Relaxed structures from a DFT study of the reaction BH3(g) → BH2* + H* (dissociative adsorption) at the two atoms of one dimer (bare Si and bare Si) on clean Si(001)-2×1, strained by −3.0% in its plane

They can include metastable forms and reference structures, such as a clean host or a free molecule. Learned potentials proposed many of the starting structures, and made any amorphous part.

A slab (BH35Si112), relaxed in r2SCAN+rVV10 with the first 64 atoms held:
148
Lattice="14.9135 0 0 0 14.9135 0 0 0 25" pbc="T T F"
H 1.864 0.753 6
H 5.593 0.753 6
H 9.321 0.753 6
H 13.049 0.753 6
H 1.864 2.975 6
H 5.593 2.975 6
H 9.321 2.975 6
H 13.049 2.975 6
H 1.864 4.482 6
H 5.593 4.482 6
H 9.321 4.482 6
H 13.049 4.482 6
H 1.864 6.704 6
H 5.593 6.704 6
H 9.321 6.704 6
H 13.049 6.704 6
H 1.864 8.21 6
H 5.593 8.21 6
H 9.321 8.21 6
H 13.049 8.21 6
H 1.864 10.432 6
H 5.593 10.432 6
H 9.321 10.432 6
H 13.049 10.432 6
H 1.864 11.938 6
H 5.593 11.938 6
H 9.321 11.938 6
H 13.049 11.938 6
H 1.864 14.16 6
H 5.593 14.16 6
H 9.321 14.16 6
H 13.049 14.16 6
Si 1.864 1.864 6.993
Si 5.593 1.864 6.993
Si 9.321 1.864 6.993
Si 13.049 1.864 6.993
Si 1.864 5.593 6.993
Si 5.593 5.593 6.993
Si 9.321 5.593 6.993
Si 13.049 5.593 6.993
Si 1.864 9.321 6.993
Si 5.593 9.321 6.993
Si 9.321 9.321 6.993
Si 13.049 9.321 6.993
Si 1.864 13.049 6.993
Si 5.593 13.049 6.993
Si 9.321 13.049 6.993
Si 13.049 13.049 6.993
Si 0 1.864 8.38
Si 3.728 1.864 8.38
Si 7.457 1.864 8.38
Si 11.185 1.864 8.38
Si 0 5.593 8.38
Si 3.728 5.593 8.38
Si 7.457 5.593 8.38
Si 11.185 5.593 8.38
Si 0 9.321 8.38
Si 3.728 9.321 8.38
Si 7.457 9.321 8.38
Si 11.185 9.321 8.38
Si 0 13.049 8.38
Si 3.728 13.049 8.38
Si 7.457 13.049 8.38
Si 11.185 13.049 8.38
Si 3.751 0 9.769
Si 7.399 0 9.773
Si 11.202 0 9.768
Si 14.854 0 9.769
Si 3.785 3.727 9.768
Si 7.432 3.726 9.758
Si 11.247 3.727 9.767
Si 14.892 3.729 9.766
Si 3.75 7.457 9.769
Si 7.406 7.457 9.774
Si 11.206 7.457 9.768
Si 14.849 7.457 9.774
Si 3.785 11.186 9.768
Si 7.432 11.188 9.759
Si 11.247 11.186 9.767
Si 14.893 11.185 9.766
Si 9.336 3.722 11.047
Si 9.336 11.192 11.048
Si 1.844 0 11.065
Si 9.299 -0.001 11.074
Si 1.884 3.729 11.065
Si 1.842 7.457 11.066
Si 9.307 7.456 11.077
Si 1.884 11.185 11.065
Si 13.021 -0.001 11.244
Si 5.618 3.722 11.239
Si 13.078 3.73 11.247
Si 5.572 7.457 11.248
Si 5.618 11.192 11.239
Si 13.078 11.183 11.247
Si 5.568 0 11.253
Si 13.017 7.456 11.258
Si 1.865 1.865 12.428
Si 9.327 1.87 12.428
Si 1.86 5.592 12.429
Si 9.344 5.572 12.411
Si 1.861 9.322 12.43
Si 9.345 9.341 12.41
Si 1.866 13.049 12.427
Si 9.328 13.042 12.431
Si 5.597 1.867 12.683
Si 13.052 1.863 12.673
Si 5.582 5.583 12.668
Si 13.039 5.586 12.688
Si 5.582 9.331 12.669
Si 13.04 9.326 12.688
Si 5.598 13.047 12.683
Si 13.052 13.049 12.673
Si 7.553 5.612 13.941
Si 7.554 9.303 13.938
Si 0.089 1.744 13.979
Si 7.554 1.745 13.985
Si 3.642 1.986 13.98
Si 11.104 1.984 13.98
Si 3.637 5.472 13.98
Si 11.073 5.452 13.975
Si 0.084 5.707 13.98
Si 0.084 9.202 13.981
Si 3.638 9.446 13.981
Si 11.072 9.461 13.974
Si 3.642 12.932 13.979
Si 11.107 12.929 13.982
Si 0.09 13.165 13.977
Si 7.553 13.17 13.989
Si 2.74 0.002 14.723
Si 10.201 -0.001 14.719
Si 0.989 3.726 14.724
Si 2.742 7.459 14.722
Si 0.988 11.182 14.726
Si 8.508 3.687 14.761
Si 8.507 11.228 14.761
Si 10.424 7.457 14.943
Si 8.069 7.458 15.244
Si 8.001 0.002 15.516
Si 3.192 3.729 15.52
Si 10.708 3.717 15.548
Si 0.539 7.454 15.515
Si 3.192 11.19 15.519
Si 10.709 11.195 15.548
Si 0.538 14.911 15.515
H 10.636 7.456 16.539
B 9.271 7.463 16.884
H 9.256 6.426 17.48
H 9.259 8.51 17.464

A slab (BH35Si112), relaxed in r2SCAN+rVV10 with the first 64 atoms held:
148
Lattice="14.9135 0 0 0 14.9135 0 0 0 25" pbc="T T F"
H 1.864 0.753 6
H 5.593 0.753 6
H 9.321 0.753 6
H 13.049 0.753 6
H 1.864 2.975 6
H 5.593 2.975 6
H 9.321 2.975 6
H 13.049 2.975 6
H 1.864 4.482 6
H 5.593 4.482 6
H 9.321 4.482 6
H 13.049 4.482 6
H 1.864 6.704 6
H 5.593 6.704 6
H 9.321 6.704 6
H 13.049 6.704 6
H 1.864 8.21 6
H 5.593 8.21 6
H 9.321 8.21 6
H 13.049 8.21 6
H 1.864 10.432 6
H 5.593 10.432 6
H 9.321 10.432 6
H 13.049 10.432 6
H 1.864 11.938 6
H 5.593 11.938 6
H 9.321 11.938 6
H 13.049 11.938 6
H 1.864 14.16 6
H 5.593 14.16 6
H 9.321 14.16 6
H 13.049 14.16 6
Si 1.864 1.864 6.993
Si 5.593 1.864 6.993
Si 9.321 1.864 6.993
Si 13.049 1.864 6.993
Si 1.864 5.593 6.993
Si 5.593 5.593 6.993
Si 9.321 5.593 6.993
Si 13.049 5.593 6.993
Si 1.864 9.321 6.993
Si 5.593 9.321 6.993
Si 9.321 9.321 6.993
Si 13.049 9.321 6.993
Si 1.864 13.049 6.993
Si 5.593 13.049 6.993
Si 9.321 13.049 6.993
Si 13.049 13.049 6.993
Si 0 1.864 8.38
Si 3.728 1.864 8.38
Si 7.457 1.864 8.38
Si 11.185 1.864 8.38
Si 0 5.593 8.38
Si 3.728 5.593 8.38
Si 7.457 5.593 8.38
Si 11.185 5.593 8.38
Si 0 9.321 8.38
Si 3.728 9.321 8.38
Si 7.457 9.321 8.38
Si 11.185 9.321 8.38
Si 0 13.049 8.38
Si 3.728 13.049 8.38
Si 7.457 13.049 8.38
Si 11.185 13.049 8.38
Si 3.752 0 9.77
Si 7.397 0 9.772
Si 11.201 0 9.769
Si 14.854 0 9.769
Si 3.783 3.726 9.766
Si 7.433 3.726 9.758
Si 11.247 3.727 9.767
Si 14.89 3.729 9.766
Si 3.75 7.457 9.77
Si 7.412 7.457 9.773
Si 11.212 7.457 9.768
Si 14.849 7.457 9.773
Si 3.783 11.187 9.766
Si 7.433 11.188 9.759
Si 11.247 11.187 9.767
Si 14.89 11.185 9.766
Si 9.337 3.724 11.05
Si 1.844 0 11.064
Si 9.296 -0.001 11.074
Si 1.882 3.728 11.062
Si 1.842 7.457 11.066
Si 9.312 7.457 11.076
Si 1.883 11.185 11.062
Si 9.337 11.191 11.05
Si 13.022 -0.001 11.244
Si 5.617 3.718 11.235
Si 13.076 3.733 11.249
Si 5.577 7.457 11.243
Si 5.617 11.196 11.235
Si 13.076 11.18 11.249
Si 5.57 0 11.256
Si 13.022 7.456 11.261
Si 1.867 1.865 12.426
Si 9.327 1.87 12.43
Si 1.862 5.59 12.428
Si 9.371 5.575 12.412
Si 1.863 9.323 12.428
Si 9.372 9.339 12.411
Si 1.868 13.048 12.426
Si 9.327 13.043 12.432
Si 5.6 1.869 12.687
Si 13.054 1.863 12.673
Si 5.573 5.582 12.659
Si 13.035 5.585 12.692
Si 5.572 9.332 12.659
Si 13.035 9.327 12.693
Si 5.601 13.045 12.686
Si 13.054 13.049 12.672
Si 7.55 5.562 13.919
Si 7.55 9.351 13.918
Si 0.091 1.745 13.977
Si 7.556 1.744 13.993
Si 3.642 1.986 13.979
Si 11.107 1.981 13.979
Si 3.637 5.47 13.98
Si 11.077 5.505 13.995
Si 0.084 5.708 13.977
Si 0.084 9.201 13.979
Si 3.637 9.448 13.981
Si 11.077 9.408 13.994
Si 3.643 12.931 13.979
Si 11.108 12.932 13.981
Si 0.091 13.164 13.976
Si 7.555 13.17 13.995
Si 2.739 0.002 14.72
Si 10.201 0 14.719
Si 0.991 3.728 14.723
Si 2.742 7.459 14.719
Si 0.992 11.181 14.723
Si 8.551 3.669 14.762
Si 8.549 11.245 14.763
Si 8.357 7.457 14.956
Si 10.689 7.457 15.213
Si 8 0.001 15.52
Si 3.195 3.727 15.521
Si 10.744 3.729 15.534
Si 0.542 7.454 15.511
Si 3.196 11.191 15.522
Si 10.743 11.184 15.534
Si 0.537 14.911 15.512
H 8.096 7.456 16.533
B 9.491 7.458 16.872
H 9.471 6.419 17.466
H 9.469 8.5 17.461
